Relaxed point defects in Sc5Pd2Bi (I4/mcm)

Each is one defect in a periodic cell, named by the atoms that it adds and removes. Nearby atoms may have rearranged, and its site needn't be the most stable one. Unless it was free, the lattice is the bulk crystal's, which may come from another functional.

One Pd vacancy (Bi8Pd15Sc40), relaxed in r2SCAN:
63
Lattice="-7.3094 -7.3094 0 7.3094 -7.3094 0 0 0 12.9064" pbc="T T T"
Pd 1.046 -11.959 0
Pd -0.995 -9.918 0
Pd -4.673 -8.328 0
Sc -0.081 -7.267 0
Pd -2.633 -6.288 0
Pd 4.657 -6.307 0
Pd 1.006 -4.696 0
Sc -3.612 -3.736 0
Sc 3.62 -3.667 0
Pd -1.041 -2.649 0
Sc -0.012 -0.035 0
Sc -1.114 -12.078 1.817
Sc 1.104 -9.86 1.819
Sc -2.548 -8.441 1.835
Sc 4.758 -8.414 1.816
Sc -4.786 -6.203 1.835
Sc 2.55 -6.206 1.816
Sc -1.087 -4.742 1.86
Sc 1.119 -2.535 1.852
Bi 3.644 -10.944 3.203
Bi 0.02 -7.32 3.203
Bi 7.304 -7.311 3.224
Bi 3.653 -3.66 3.224
Sc 1.109 -12.073 4.609
Sc -1.109 -9.855 4.609
Sc -4.758 -8.413 4.628
Sc 2.547 -8.417 4.601
Sc -2.533 -6.188 4.614
Sc 4.762 -6.202 4.604
Sc 1.109 -4.768 4.609
Sc -1.113 -2.546 4.609
Pd -1.022 -11.986 6.453
Sc 3.645 -10.944 6.453
Pd 1.018 -9.946 6.453
Pd -2.619 -8.323 6.453
Pd 4.673 -8.324 6.453
Sc 0.02 -7.319 6.453
Sc 7.307 -7.309 6.453
Pd -4.668 -6.274 6.453
Pd 2.64 -6.291 6.453
Pd -1.02 -4.674 6.453
Sc 3.655 -3.657 6.453
Pd 1.013 -2.641 6.453
Sc 1.109 -12.073 8.298
Sc -1.109 -9.855 8.298
Sc -4.758 -8.413 8.278
Sc 2.547 -8.417 8.305
Sc -2.533 -6.188 8.292
Sc 4.762 -6.202 8.302
Sc 1.109 -4.768 8.297
Sc -1.113 -2.546 8.297
Bi 3.644 -10.944 9.703
Bi 0.02 -7.32 9.703
Bi 7.304 -7.311 9.682
Bi 3.653 -3.66 9.682
Sc -1.087 -4.742 11.047
Sc -1.114 -12.078 11.089
Sc 1.104 -9.86 11.088
Sc -2.548 -8.441 11.071
Sc 4.758 -8.414 11.09
Sc -4.786 -6.203 11.071
Sc 2.55 -6.206 11.09
Sc 1.119 -2.535 11.054
